Relaxed point defects in Nb3Si (Pm-3n)

Each is one defect in a periodic cell, named by the atoms that it adds and removes. Nearby atoms may have rearranged, and its site needn't be the most stable one. Unless it was free, the lattice is the bulk crystal's, which may come from another functional.

One interstitial F atom (FNb48Si16), relaxed in r2SCAN with the lattice free:
65
Lattice="10.2238 -0.01 0.0282 -0.0102 10.2734 -0.0101 0.0283 -0.01 10.2238" pbc="T T T"
Nb 2.526 3.823 0.026
Nb 2.51 9.001 0.011
Nb 9.988 2.93 1.181
Nb 5.144 2.558 1.261
Nb 0.01 7.718 1.272
Nb 5.115 7.691 1.272
F 0.386 1.275 2.16
Nb 3.81 0.033 2.532
Nb 1.265 5.106 2.527
Nb 6.383 5.128 2.546
Si 2.605 7.556 2.543
Si 7.602 2.558 2.571
Si 2.758 2.676 2.615
Nb 3.863 5.149 2.566
Nb 8.94 5.172 2.58
Si 7.66 7.704 2.562
Nb 6.367 10.228 2.561
Nb 8.941 10.172 2.582
Nb 1.384 9.884 2.773
Nb 10.206 2.631 3.848
Nb 10.209 7.632 3.849
Nb 5.124 7.691 3.841
Nb 5.167 2.552 3.861
Nb 2.576 1.251 5.125
Nb 7.687 1.265 5.112
Nb 2.555 3.84 5.113
Nb 7.712 3.827 5.114
Si 5.127 5.109 5.109
Si 10.227 5.099 5.129
Nb 2.557 6.37 5.118
Nb 7.668 6.402 5.121
Nb 7.675 8.977 5.077
Si 5.128 10.261 5.126
Nb 2.608 8.956 5.161
Si 10.218 10.246 5.186
Nb 5.104 2.545 6.385
Nb 10.228 2.576 6.422
Nb 0.019 7.685 6.377
Nb 5.139 7.666 6.386
Nb 1.293 5.123 7.645
Nb 6.403 5.138 7.649
Nb 1.304 10.256 7.616
Nb 8.928 10.251 7.621
Nb 3.841 -0.011 7.701
Si 7.663 2.542 7.661
Si 2.564 2.553 7.66
Nb 3.844 5.101 7.664
Nb 8.948 5.112 7.664
Si 2.563 7.689 7.676
Si 7.68 7.695 7.661
Nb 6.404 10.258 7.685
Nb 5.125 7.702 8.945
Nb 10.223 7.654 8.926
Nb 0.043 2.507 8.961
Nb 5.098 2.541 8.958
Si 10.174 10.128 10.031
Nb 2.617 1.265 10.182
Nb 7.673 1.279 10.223
Nb 7.627 3.848 10.181
Si 5.112 5.115 10.226
Si 0.022 5.257 10.155
Nb 2.603 6.402 10.185
Nb 7.671 6.433 10.232
Nb 7.676 8.963 10.233
Si 5.129 10.251 10.224
